Relaxed point defects in La2ZnO4 (Pnma)

Each is one defect in a periodic cell, named by the atoms that it adds and removes. Nearby atoms may have rearranged, and its site needn't be the most stable one. Unless it was free, the lattice is the bulk crystal's, which may come from another functional.

One interstitial Ag atom (AgLa24O48Zn12), relaxed in r2SCAN with the lattice free:
85
Lattice="-0.0087 0 11.1225 11.3981 0 -0.009 11.3893 11.5284 11.1136" pbc="T T T"
O 5.902 0.958 1.11
La 1.135 0.958 2.183
O 8.257 2.907 2.825
La 6.913 0.958 3.215
O 5.332 2.916 3.476
Zn 3.572 2.755 4.263
O 11.586 0.958 4.372
La 10.105 2.884 4.511
O 8.566 0.958 5.103
O 8.546 4.79 5.151
Ag 4.943 0.958 5.505
O 14.202 2.972 5.964
La 1.289 0.958 6.567
La 12.673 4.811 6.572
O 11.198 2.868 6.718
O 11.176 6.722 6.722
Zn 7.841 0.958 6.797
Zn 7.801 4.784 6.837
O 6.057 0.958 7.488
O 6.045 4.79 7.523
La 15.97 6.722 7.722
La 4.498 2.949 7.842
O 3.144 0.958 8.254
O 14.536 4.846 8.277
O 8.85 0.958 8.395
O 8.852 4.798 8.418
O 8.852 8.646 8.418
La 10.263 2.878 8.912
La 10.251 6.722 8.921
O 11.747 0.958 9.155
O 11.737 4.802 9.162
O 11.737 8.641 9.162
Zn 2.098 0.958 9.846
Zn 13.476 4.832 9.856
O 16.903 6.722 9.922
Zn 13.476 8.612 9.856
O 5.502 2.886 9.959
La 6.985 0.958 10.068
La 6.989 4.808 10.093
La 18.387 8.636 10.084
O 8.525 2.867 10.691
O 8.524 6.722 10.707
O 19.923 10.577 10.683
O 2.86 0.958 11.524
O 14.255 4.805 11.522
O 14.255 8.638 11.522
La 15.796 6.722 12.136
La 4.392 2.891 12.164
La 15.79 10.553 12.155
O 5.888 4.818 12.277
O 17.286 8.626 12.268
Zn 9.297 2.901 12.363
Zn 9.264 6.722 12.397
Zn 20.695 10.543 12.354
O 11.037 2.882 13.053
O 11.021 6.722 13.06
O 11.037 10.562 13.054
La 12.516 4.804 13.306
La 12.516 8.64 13.306
O 13.902 2.889 13.802
O 13.92 6.722 13.803
O 13.902 10.554 13.802
O 19.646 10.537 13.939
O 8.217 6.722 13.979
La 6.807 4.806 14.484
La 18.205 8.637 14.475
O 16.721 10.528 14.59
O 16.717 6.722 14.719
Zn 14.959 6.722 15.391
Zn 14.962 10.688 15.377
O 11.559 4.808 15.498
O 11.559 8.635 15.499
La 10.076 6.722 15.643
La 21.494 10.559 15.625
O 19.935 8.654 16.264
O 14.21 6.722 17.077
O 14.193 10.472 17.087
La 12.664 8.632 17.695
O 11.189 10.575 17.841
Zn 19.191 8.66 17.95
O 17.435 8.654 18.636
La 15.887 10.495 18.956
O 14.527 8.598 19.399
La 21.652 10.566 20.026
O 16.891 10.558 21.072

One interstitial Al atom (AlLa24O48Zn12), relaxed in r2SCAN with the lattice free:
85
Lattice="0.031 0.0069 10.9406 11.388 0.0084 0.0316 11.4274 11.5752 10.979" pbc="T T T"
O 5.812 0.966 1.38
La 0.98 0.962 2.063
O 8.118 2.844 2.957
La 6.735 0.952 3.678
O 5.236 3.013 3.727
Zn 3.405 2.875 4.167
O 11.644 0.972 4.307
La 10.104 2.892 4.472
O 8.632 4.857 5.063
O 8.718 0.962 5.156
O 14.135 2.874 5.904
O 5.968 0.949 6.445
La 12.681 4.819 6.53
La 1.252 0.978 6.557
O 11.172 2.906 6.678
O 11.196 6.716 6.673
Zn 7.834 0.932 6.817
Zn 7.951 4.858 6.76
La 4.722 2.952 7.174
O 6.158 4.832 7.364
La 15.971 6.779 7.668
O 3.398 1.048 8.128
O 14.691 4.754 8.07
O 8.758 0.925 8.429
O 8.927 4.812 8.361
O 8.956 8.651 8.368
La 10.313 2.899 8.894
La 10.389 6.723 8.897
O 11.765 1.057 8.985
O 11.833 8.549 9.01
O 11.863 4.768 9.077
Al 4.266 1.104 9.641
O 5.364 2.502 9.648
Zn 1.836 0.078 9.748
Zn 13.668 4.71 9.664
Zn 13.586 9.29 9.706
O 16.963 6.735 9.814
La 7.027 4.808 9.917
La 18.474 8.623 9.968
La 7.307 0.945 10.358
O 8.465 6.725 10.53
O 8.503 2.989 10.647
O 19.926 10.47 10.695
O 3.141 1.152 10.995
O 14.355 4.8 11.378
O 14.371 8.585 11.395
La 15.789 6.773 11.981
O 5.959 4.78 12.084
O 17.326 8.749 12.086
La 15.796 10.558 12.084
La 4.463 2.954 12.159
Zn 9.259 6.743 12.2
Zn 9.232 2.413 12.353
Zn 20.647 11.084 12.395
O 11.045 6.757 12.76
O 10.998 2.939 12.919
La 12.491 4.833 13.031
La 12.519 8.675 13.012
O 11.008 10.569 12.984
O 13.876 2.833 13.539
O 13.9 10.696 13.518
O 13.894 6.726 13.606
O 8.251 6.763 13.782
O 19.557 10.663 13.941
La 6.884 4.842 14.302
La 18.262 8.699 14.314
O 16.732 6.774 14.514
O 16.653 10.502 14.614
Zn 14.85 10.631 15.143
Zn 14.959 6.752 15.166
O 11.667 4.838 15.255
O 11.68 8.66 15.271
La 10.188 6.766 15.404
La 21.552 10.606 15.463
O 8.646 8.651 16.025
O 14.254 6.746 16.87
O 14.186 10.652 16.856
La 12.729 8.658 17.531
O 11.234 10.601 17.669
Zn 19.356 8.676 17.754
La 16.066 10.572 18.303
O 17.586 8.725 18.427
O 14.713 8.72 19.051
La 21.794 10.543 19.898
O 16.716 11.202 20.656

One interstitial N atom (La24NO48Zn12, net moment 1 μB), relaxed in r2SCAN with the lattice free:
85
Lattice="0.0107 0.0011 11.0239 11.4062 -0.0044 0.0109 11.4125 11.5168 11.0359" pbc="T T T"
O 5.908 0.95 1.252
La 1.107 0.959 2.151
O 8.181 2.854 2.938
La 6.746 0.962 3.544
O 5.261 2.932 3.534
Zn 3.53 2.888 4.268
O 11.636 0.949 4.37
La 10.126 2.874 4.507
O 8.696 0.94 5.101
O 8.595 4.796 5.134
O 14.16 2.903 5.947
O 5.586 1.185 6.055
La 1.28 0.957 6.562
La 12.677 4.796 6.573
O 11.184 2.862 6.748
O 11.182 6.715 6.723
Zn 8.202 0.82 6.848
Zn 7.872 4.778 6.826
N 6.285 0.967 7.196
O 6.09 4.79 7.442
La 4.557 2.889 7.659
La 16.011 6.702 7.667
O 3.22 0.937 8.178
O 14.597 4.798 8.194
O 8.905 4.776 8.41
O 8.906 8.657 8.412
O 8.946 0.944 8.524
La 10.284 6.71 8.923
La 10.33 2.887 8.975
O 11.828 0.955 9.174
O 11.801 4.81 9.165
O 11.81 8.609 9.16
Zn 2.203 0.951 9.771
Zn 13.578 4.808 9.786
Zn 13.581 8.619 9.786
O 5.532 2.848 9.876
O 16.904 6.715 9.869
La 6.987 4.79 10.018
La 18.396 8.64 10.027
La 7.013 0.966 10.131
O 8.507 6.72 10.638
O 8.524 2.892 10.68
O 19.924 10.531 10.691
O 2.918 0.955 11.465
O 14.311 4.796 11.47
O 14.314 8.634 11.469
La 4.425 2.88 12.103
La 15.833 6.714 12.088
La 15.831 10.555 12.112
O 5.922 4.811 12.215
O 17.323 8.633 12.224
Zn 9.247 6.717 12.324
Zn 9.22 2.871 12.383
Zn 20.622 10.553 12.392
O 11.009 2.876 12.982
O 11.02 6.713 12.958
O 11.009 10.545 12.974
La 12.521 4.793 13.191
La 12.522 8.628 13.187
O 13.897 2.871 13.713
O 13.918 6.713 13.706
O 13.904 10.554 13.708
O 8.215 6.718 13.908
O 19.596 10.571 13.97
La 6.813 4.8 14.427
La 18.223 8.632 14.439
O 16.689 10.506 14.616
O 16.721 6.715 14.665
Zn 14.946 6.716 15.293
Zn 14.938 10.541 15.298
O 11.617 4.803 15.395
O 11.626 8.621 15.394
La 10.114 6.712 15.536
La 21.549 10.541 15.526
O 8.608 8.634 16.157
O 14.216 6.718 16.984
O 14.191 10.523 16.979
La 12.682 8.627 17.598
O 11.188 10.561 17.776
Zn 19.294 8.658 17.861
O 17.505 8.633 18.466
La 15.969 10.51 18.689
O 14.62 8.643 19.221
La 21.757 10.531 20.03
O 16.94 10.59 20.873

One interstitial B atom (BLa24O48Zn12, net moment 1 μB), relaxed in r2SCAN with the lattice free:
85
Lattice="0.0277 0.0154 11.0062 11.3768 -0.0641 0.0284 11.3403 11.5345 11.0502" pbc="T T T"
O 5.886 0.916 1.214
La 1.088 0.929 2.143
O 8.185 2.785 2.898
La 6.72 0.922 3.381
O 5.269 2.847 3.56
Zn 3.517 2.884 4.241
O 11.482 0.863 4.38
La 10.119 2.892 4.505
O 8.56 4.785 5.106
O 8.136 1.596 5.571
O 14.183 2.858 5.963
B 7.219 2.092 6.418
La 1.315 0.952 6.536
La 12.655 4.779 6.565
O 11.216 2.819 6.68
O 11.202 6.685 6.682
Zn 7.721 4.349 6.773
O 6.267 1.365 7.032
O 6.012 4.876 7.522
La 4.485 3.015 7.732
La 15.992 6.721 7.68
O 3.295 0.93 8.131
O 14.508 4.813 8.227
O 8.842 4.705 8.322
O 8.872 0.873 8.427
O 8.874 8.607 8.4
La 10.247 2.817 8.846
La 10.185 6.67 8.821
O 11.827 0.885 9.055
O 11.715 4.753 9.115
O 11.764 8.58 9.114
Zn 2.215 0.923 9.696
Zn 13.448 4.789 9.804
Zn 13.524 8.619 9.758
O 5.521 2.834 9.859
O 16.868 6.689 9.9
La 6.982 4.809 9.971
La 18.361 8.597 9.983
La 7.073 0.96 10.093
O 8.525 2.87 10.641
O 8.475 6.694 10.6
O 19.864 10.51 10.731
O 2.897 0.94 11.408
O 14.271 4.739 11.449
O 14.273 8.599 11.439
La 4.402 2.88 12.044
La 15.82 6.673 12.08
La 15.757 10.512 12.052
O 5.889 4.787 12.197
O 17.273 8.628 12.228
Zn 9.254 2.848 12.328
Zn 9.236 6.694 12.277
Zn 20.554 10.529 12.434
O 10.999 6.672 12.927
O 11.023 2.827 12.962
O 10.974 10.502 12.971
La 12.48 8.588 13.148
La 12.499 4.76 13.167
O 13.874 2.801 13.699
O 13.891 6.684 13.689
O 13.847 10.542 13.667
O 8.174 6.711 13.841
O 19.586 10.638 14.067
La 6.823 4.787 14.4
La 18.189 8.578 14.459
O 16.704 6.663 14.644
O 16.646 10.499 14.594
Zn 14.88 10.524 15.242
Zn 14.928 6.693 15.268
O 11.601 4.755 15.364
O 11.605 8.625 15.371
La 10.039 6.68 15.541
La 21.522 10.35 15.589
O 8.598 8.512 16.098
O 14.206 10.568 16.948
O 14.219 6.721 16.965
La 12.705 8.616 17.591
O 11.23 10.538 17.737
Zn 19.25 9.108 17.817
Zn 19.453 11.48 17.962
O 17.461 8.592 18.48
La 16.019 10.521 18.623
O 14.617 8.724 19.195
La 21.668 10.454 19.979
O 16.927 10.619 20.805

One interstitial Cu atom (CuLa24O48Zn12), relaxed in r2SCAN with the lattice free:
85
Lattice="0.0166 0 11.0312 11.3852 0 0.017 11.4018 11.5064 11.0482" pbc="T T T"
O 5.804 0.961 1.363
La 1.018 0.961 2.156
O 8.131 2.831 2.948
O 5.246 2.982 3.643
La 6.734 0.961 3.667
Zn 3.455 2.903 4.211
O 11.62 0.961 4.37
La 10.093 2.877 4.501
O 8.583 4.828 5.104
O 8.688 0.961 5.177
O 14.141 2.892 5.919
O 5.946 0.961 6.491
La 1.27 0.961 6.602
La 12.657 4.801 6.563
O 11.163 2.903 6.727
O 11.166 6.715 6.731
Zn 7.807 0.961 6.837
Zn 7.889 4.835 6.798
La 4.658 2.889 7.365
O 6.117 4.808 7.446
La 15.961 6.715 7.676
O 3.36 0.961 8.041
O 14.62 4.747 8.14
O 8.89 4.816 8.397
O 8.89 8.614 8.397
O 8.706 0.961 8.463
O 11.676 0.961 8.946
La 10.261 2.911 8.926
La 10.312 6.715 8.941
O 11.798 4.784 9.142
O 11.798 8.645 9.142
Zn 4.223 0.961 9.746
Zn 13.599 4.697 9.734
Zn 13.599 8.733 9.734
O 5.416 2.579 9.772
O 16.88 6.715 9.865
La 6.983 4.787 9.99
La 18.369 8.642 10.007
Cu 1.627 0.961 10.1
La 7.232 0.961 10.409
O 8.435 6.715 10.597
O 8.513 2.997 10.718
O 19.898 10.433 10.735
O 3.001 0.961 11.296
O 14.293 4.781 11.445
O 14.293 8.648 11.445
La 15.778 6.715 12.066
La 4.416 2.917 12.19
O 5.898 4.776 12.16
O 17.283 8.654 12.177
La 15.801 10.513 12.207
Zn 9.226 6.715 12.267
Zn 9.234 2.394 12.423
Zn 20.619 11.035 12.44
O 11.005 6.715 12.869
O 10.982 2.91 13.065
La 12.461 4.797 13.147
La 12.461 8.632 13.147
O 10.982 10.519 13.065
O 13.875 2.852 13.661
O 13.883 6.715 13.68
O 13.875 10.577 13.661
O 8.234 6.715 13.87
O 19.533 10.598 13.997
La 6.858 4.797 14.375
La 18.243 8.633 14.392
O 16.702 6.715 14.592
O 16.647 10.447 14.691
Zn 14.933 6.715 15.257
Zn 14.857 10.527 15.259
O 11.626 4.825 15.381
O 11.626 8.604 15.381
La 10.128 6.715 15.519
La 21.494 10.553 15.549
O 8.6 8.601 16.135
O 14.226 6.715 16.962
O 14.158 10.537 16.951
La 12.674 8.629 17.594
Zn 19.291 8.594 17.846
O 11.18 10.526 17.758
La 16.059 10.54 18.414
O 17.519 8.622 18.494
O 14.636 8.683 19.171
La 21.662 10.518 19.974
O 16.817 10.85 20.82
